Relaxed point defects in AsP3B4 (Pmn21)

Each is one defect in a periodic cell, named by the atoms that it adds and removes. Nearby atoms may have rearranged, and its site needn't be the most stable one. Unless it was free, the lattice is the bulk crystal's, which may come from another functional.

B in place of one As atom (As19B81P60, charge -2), relaxed in r2SCAN+rVV10:
160
Lattice="12.9119 0 0 6.456 -5.5906 -10.7147 6.456 11.1811 -5.3573" pbc="T T T"
B 11.351 1.893 -14.088
B 14.473 1.893 -14.089
B 17.825 1.88 -14.079
B 20.911 1.881 -14.079
B 16.145 4.581 -14.092
B 22.592 4.581 -14.092
B 12.912 4.683 -13.99
B 19.368 4.676 -13.989
As 16.144 0.926 -13.379
As 22.591 0.926 -13.379
P 12.912 0.958 -13.395
P 11.302 3.721 -13.394
P 14.523 3.721 -13.394
P 17.761 3.709 -13.39
P 20.975 3.709 -13.39
As 16.133 6.522 -13.394
P 19.368 6.547 -13.399
As 22.603 6.522 -13.394
P 12.912 6.556 -13.401
P 19.368 0.922 -13.349
B 11.215 -1.882 -11.406
B 14.608 -1.883 -11.407
B 12.911 1.012 -11.413
B 11.241 3.695 -11.411
B 14.582 3.694 -11.412
B 17.705 3.664 -11.407
B 21.03 3.663 -11.407
B 12.911 6.601 -11.421
B 19.367 6.594 -11.417
B 7.945 -1.782 -11.337
B 17.878 -1.781 -11.337
B 19.367 0.794 -11.342
B 9.679 0.909 -11.301
B 16.143 0.909 -11.301
B 9.682 6.496 -11.316
B 16.141 6.496 -11.315
P 8.048 -3.658 -10.718
P 11.287 -3.711 -10.717
P 14.537 -3.711 -10.717
P 17.776 -3.658 -10.718
P 9.624 -0.96 -10.723
P 16.2 -0.959 -10.723
As 12.912 -0.928 -10.713
B 19.368 -0.93 -10.717
P 17.784 1.817 -10.72
P 20.952 1.817 -10.72
P 11.289 1.867 -10.715
P 14.534 1.867 -10.715
P 9.675 4.621 -10.721
P 16.149 4.621 -10.721
As 12.913 4.665 -10.714
As 19.369 4.65 -10.714
P 11.293 7.468 -10.726
P 14.531 7.467 -10.726
P 17.75 7.46 -10.718
P 20.986 7.46 -10.718
B 6.457 -0.913 -8.852
B 8.011 -3.688 -8.74
B 11.353 -3.696 -8.734
B 14.471 -3.696 -8.735
B 17.813 -3.689 -8.74
B 9.677 -1.01 -8.745
B 16.148 -1.01 -8.746
B 8.007 1.886 -8.741
B 11.352 1.892 -8.734
B 14.472 1.893 -8.735
B 17.817 1.886 -8.74
B 9.682 4.579 -8.741
B 16.143 4.579 -8.741
B 11.354 7.489 -8.741
B 14.47 7.489 -8.741
B 17.81 7.485 -8.734
B 20.926 7.486 -8.735
B 12.912 -0.912 -8.634
B 12.912 4.68 -8.638
B 19.368 4.676 -8.635
P 8.033 -1.848 -8.08
P 17.792 -1.848 -8.081
P 6.456 0.915 -8.083
P 11.296 -1.866 -8.043
P 14.529 -1.866 -8.043
As 9.678 0.924 -8.034
As 16.145 0.924 -8.035
P 12.912 0.959 -8.039
P 8.066 3.71 -8.041
P 11.301 3.719 -8.039
P 14.524 3.719 -8.039
P 17.759 3.71 -8.041
As 9.686 6.517 -8.032
As 16.138 6.516 -8.031
P 19.368 6.545 -8.041
P 12.912 6.551 -8.045
P 8.067 9.314 -8.037
P 11.302 9.314 -8.038
P 14.522 9.314 -8.038
P 17.757 9.314 -8.037
B 4.789 -1.888 -6.085
B 8.123 -1.889 -6.085
B 11.24 -1.893 -6.059
B 14.583 -1.893 -6.06
B 6.456 1.002 -6.088
B 12.911 1.015 -6.056
B 8.129 3.697 -6.058
B 11.243 3.701 -6.061
B 14.579 3.7 -6.061
B 17.694 3.698 -6.057
B 6.455 6.602 -6.059
B 12.911 6.603 -6.066
B 8.125 9.291 -6.054
B 11.237 9.293 -6.054
B 14.586 9.292 -6.054
B 17.698 9.292 -6.053
B 9.687 0.916 -5.956
B 16.136 0.916 -5.956
B 9.685 6.502 -5.951
B 16.137 6.502 -5.951
P 9.68 -0.956 -5.369
P 16.145 -0.956 -5.369
As 6.457 -0.928 -5.364
As 12.913 -0.925 -5.354
P 4.843 1.868 -5.365
P 8.07 1.868 -5.365
P 11.295 1.879 -5.35
P 14.529 1.879 -5.351
P 9.689 4.631 -5.354
P 16.135 4.631 -5.353
As 6.457 4.662 -5.352
As 12.912 4.667 -5.356
P 8.075 7.464 -5.356
P 11.298 7.463 -5.35
P 14.526 7.462 -5.35
P 17.749 7.464 -5.356
P 9.68 10.239 -5.359
P 16.145 10.238 -5.359
As 6.456 10.266 -5.354
As 12.913 10.26 -5.354
B 3.229 -1.003 -3.384
B 9.684 -1.003 -3.383
B 4.897 1.896 -3.38
B 8.015 1.897 -3.38
B 11.359 1.915 -3.365
B 14.465 1.915 -3.365
B 9.702 4.578 -3.368
B 16.122 4.578 -3.368
B 6.457 -0.908 -3.282
B 12.912 -0.904 -3.275
B 6.456 4.678 -3.271
B 12.912 4.681 -3.297
As 3.221 0.938 -2.67
As 9.69 0.938 -2.67
P 6.456 0.961 -2.684
P 12.911 0.967 -2.674
P 4.837 3.723 -2.675
P 8.076 3.723 -2.675
P 11.332 3.74 -2.631
P 14.492 3.74 -2.631
B 6.455 1.019 -0.702
B 12.911 1.022 -0.693
B 3.206 0.937 -0.59
B 9.704 0.936 -0.59
